Relaxed structures: P4/nmm NaMgAs(101) on Pnma CsPbBr3(010)

2 cells of NaMgAs(101) on 1 of CsPbBr3(010), with [10-1] along [001]; the film is strained by −3.5% and −4.6% in the plane and +2.3% along its normal. The learned potential PET-MAD placed the film on the substrate, for up to three pairs of terminations. DFT then relaxed up to 6 Å on each side of the interface, with the rest of the substrate held and the rest of the film rigid, and the same atoms of each slab alone.

The interface (20 As, 24 Br, 8 Cs, 20 Mg, 20 Na and 8 Pb atoms), relaxed in r2SCAN+rVV10:
100
Lattice="7.9385 0 0 0 8.429 0 0 0 53.76" pbc="T T F"
Br 0.334 0.029 6.579
Br 3.622 4.257 6.583
Cs 7.91 3.66 6.865
Cs 4.011 7.874 6.866
Br 5.485 1.664 9.185
Br 6.424 5.88 9.187
Pb 3.96 4.213 9.506
Pb 0.011 8.424 9.502
Br 1.503 2.573 9.975
Br 2.468 6.785 9.975
Cs 3.791 0.582 12.537
Br 4.482 4.184 12.537
Cs 0.179 4.796 12.537
Br 7.426 8.398 12.537
Br 1.507 2.561 15.068
Br 2.463 6.776 15.068
Pb 0 0 15.476
Pb 3.969 4.215 15.476
Br 5.476 1.653 15.884
Br 6.432 5.868 15.884
Br 0.513 0.031 18.416
Cs 7.76 3.633 18.416
Br 3.457 4.245 18.416
Cs 4.148 7.847 18.416
Br 5.476 1.653 20.947
Br 6.432 5.868 20.947
Pb 0 0 21.355
Pb 3.969 4.215 21.355
Br 1.507 2.561 21.763
Br 2.463 6.776 21.763
Cs 3.823 0.592 24.236
Cs 0.163 4.788 24.212
Br 7.451 8.416 24.197
Br 4.285 4.314 24.477
Br 1.703 2.603 26.754
Br 2.377 6.784 26.773
Br 6.354 6.072 27.144
Br 5.701 2.035 27.194
Pb 0.046 0.15 27.369
Pb 3.948 4.405 27.458
Na 1.764 2.303 29.599
Na 1.749 6.304 29.569
Mg 6.433 2.304 29.73
Mg 6.497 6.264 29.754
As 7.848 0.088 30.251
As 7.877 4.271 30.658
As 4.153 2.218 31.014
As 4.17 6.348 30.963
Mg 5.471 0.072 31.594
Mg 5.517 4.282 31.782
Na 2.243 0.075 32.232
Na 2.285 4.284 32.354
Na 7.618 2.256 33.131
Na 7.615 6.304 33.147
Mg 4.431 2.172 33.641
Mg 4.43 6.395 33.627
As 5.813 0.065 34.329
As 5.772 4.287 34.465
As 2.042 2.171 34.78
As 2.046 6.401 34.77
Mg 3.406 0.07 35.556
Mg 3.406 4.285 35.556
Na 0.19 0.072 36.082
Na 0.19 4.287 36.082
Na 5.5 2.169 36.921
Na 5.5 6.384 36.921
Mg 2.281 2.179 37.452
Mg 2.281 6.394 37.452
As 3.616 0.075 38.233
As 3.616 4.289 38.233
As 7.827 2.175 38.577
As 7.827 6.39 38.577
Mg 1.221 0.07 39.358
Mg 1.221 4.285 39.358
Na 5.944 0.072 39.885
Na 5.944 4.287 39.885
Na 3.315 2.169 40.724
Na 3.315 6.384 40.724
Mg 0.097 2.179 41.255
Mg 0.097 6.394 41.255
As 1.431 0.075 42.036
As 1.431 4.289 42.036
As 5.631 2.183 42.357
As 5.631 6.397 42.357
Mg 6.971 0.075 43.135
Mg 6.971 4.29 43.135
Na 3.802 0.076 43.655
Na 3.802 4.291 43.655
Na 1.215 2.181 44.507
Na 1.215 6.395 44.507
Mg 5.897 2.182 45.054
Mg 5.897 6.397 45.054
As 7.238 0.075 45.764
As 7.238 4.289 45.764
As 3.546 2.183 46.372
As 3.546 6.397 46.372
Mg 4.899 0.077 46.911
Mg 4.899 4.292 46.911
Na 1.693 0.077 47.218
Na 1.693 4.291 47.218

The strained slab of P4/nmm NaMgAs(101) alone (20 As, 20 Mg and 20 Na atoms), relaxed in r2SCAN+rVV10:
60
Lattice="7.9385 0 0 0 8.429 0 0 0 30.72" pbc="T T F"
Na 1.768 2.181 6.514
Na 1.768 6.396 6.513
Mg 6.503 2.182 6.835
Mg 6.502 6.396 6.834
As 7.862 0.074 7.369
As 7.862 4.289 7.369
As 4.165 2.182 7.967
As 4.164 6.396 7.967
Mg 5.504 0.074 8.675
Mg 5.505 4.289 8.675
Na 2.252 0.075 9.239
Na 2.253 4.289 9.239
Na 7.614 2.182 10.114
Na 7.616 6.396 10.105
Mg 4.433 2.182 10.604
Mg 4.433 6.396 10.605
As 5.792 0.074 11.38
As 5.792 4.289 11.38
As 2.042 2.183 11.736
As 2.041 6.398 11.736
Mg 3.404 0.076 12.513
Mg 3.404 4.29 12.513
Na 0.188 0.078 13.039
Na 0.188 4.292 13.039
Na 5.498 2.175 13.878
Na 5.498 6.389 13.878
Mg 2.279 2.185 14.409
Mg 2.279 6.399 14.409
As 3.613 0.08 15.191
As 3.613 4.295 15.191
As 7.824 2.181 15.534
As 7.824 6.395 15.534
Mg 1.219 0.076 16.316
Mg 1.219 4.29 16.316
Na 5.941 0.078 16.842
Na 5.941 4.292 16.842
Na 3.313 2.175 17.681
Na 3.313 6.389 17.681
Mg 0.094 2.185 18.212
Mg 0.094 6.399 18.212
As 1.428 0.08 18.994
As 1.428 4.295 18.994
As 5.628 2.188 19.314
As 5.628 6.402 19.314
Mg 6.968 0.08 20.093
Mg 6.968 4.295 20.093
Na 3.8 0.082 20.612
Na 3.8 4.296 20.612
Na 1.212 2.186 21.464
Na 1.212 6.401 21.464
Mg 5.895 2.188 22.011
Mg 5.895 6.402 22.011
As 7.235 0.08 22.721
As 7.235 4.295 22.721
As 3.544 2.188 23.329
As 3.544 6.403 23.329
Mg 4.896 0.082 23.869
Mg 4.896 4.297 23.869
Na 1.69 0.082 24.175
Na 1.69 4.297 24.175

The interface (20 As, 24 Br, 8 Cs, 20 Mg, 20 Na and 8 Pb atoms), relaxed in r2SCAN+rVV10:
100
Lattice="7.9385 0 0 0 8.429 0 0 0 56" pbc="T T F"
Br 1.505 2.503 7.574
Br 2.477 6.724 7.575
Pb 3.928 4.142 7.797
Pb 0.044 8.354 7.797
Br 5.606 1.722 8.356
Br 6.309 5.936 8.362
Br 0.515 0.004 10.623
Br 3.457 4.221 10.627
Cs 7.768 3.653 10.673
Cs 4.153 7.87 10.672
Br 5.476 1.653 13.219
Br 6.432 5.868 13.219
Pb 0 0 13.628
Pb 3.969 4.215 13.628
Br 1.507 2.561 14.036
Br 2.463 6.776 14.036
Cs 3.791 0.582 16.567
Br 4.482 4.184 16.567
Cs 0.179 4.796 16.567
Br 7.426 8.398 16.567
Br 1.507 2.561 19.098
Br 2.463 6.776 19.098
Pb 0 0 19.506
Pb 3.969 4.215 19.506
Br 5.476 1.653 19.914
Br 6.432 5.868 19.914
Br 0.513 0.031 22.445
Cs 7.76 3.633 22.445
Br 3.457 4.245 22.445
Cs 4.148 7.847 22.445
Br 6.343 5.877 24.821
Br 5.554 1.717 25.042
Pb 3.921 4.213 25.439
Pb 7.902 8.336 25.397
Br 1.599 2.379 25.695
Br 2.442 6.767 25.747
Cs 7.826 4.532 27.873
Cs 3.943 0.574 28.147
Br 7.385 8.037 28.342
Br 4.175 4.256 28.363
Na 3.126 2.993 30.852
Na 3.099 6.82 30.895
Mg 7.785 7.149 30.957
Mg 7.896 2.719 31.235
As 1.154 4.95 31.541
As 1.364 0.676 31.76
As 5.496 7.049 32.249
As 5.53 2.76 32.262
Mg 6.819 4.932 32.903
Mg 6.881 0.662 33.017
Na 3.641 0.695 33.54
Na 3.554 4.889 33.587
Na 1.032 7.022 34.373
Na 1.018 2.752 34.46
Mg 5.792 2.793 34.898
Mg 5.77 6.997 34.896
As 7.146 4.902 35.648
As 7.137 0.671 35.698
As 3.401 2.789 36.042
As 3.388 6.998 36.043
Mg 4.758 0.679 36.822
Mg 4.758 4.893 36.822
Na 1.543 0.681 37.349
Na 1.543 4.895 37.349
Na 6.852 2.778 38.187
Na 6.852 6.992 38.187
Mg 3.634 2.788 38.718
Mg 3.634 7.002 38.718
As 4.968 0.683 39.5
As 4.968 4.898 39.5
As 1.24 2.784 39.843
As 1.24 6.998 39.843
Mg 2.574 0.679 40.625
Mg 2.574 4.893 40.625
Na 7.296 0.681 41.152
Na 7.296 4.895 41.152
Na 4.667 2.778 41.99
Na 4.667 6.992 41.99
Mg 1.449 2.788 42.521
Mg 1.449 7.002 42.521
As 2.783 0.683 43.303
As 2.783 4.898 43.303
As 6.983 2.791 43.623
As 6.983 7.005 43.623
Mg 0.385 0.683 44.402
Mg 0.385 4.898 44.402
Na 5.154 0.685 44.922
Na 5.154 4.899 44.922
Na 2.567 2.789 45.774
Na 2.567 7.003 45.774
Mg 7.25 2.79 46.321
Mg 7.25 7.005 46.321
As 0.651 0.683 47.031
As 0.651 4.898 47.031
As 4.898 2.791 47.638
As 4.898 7.006 47.638
Mg 6.251 0.685 48.178
Mg 6.251 4.9 48.178
Na 3.045 0.685 48.484
Na 3.045 4.9 48.484
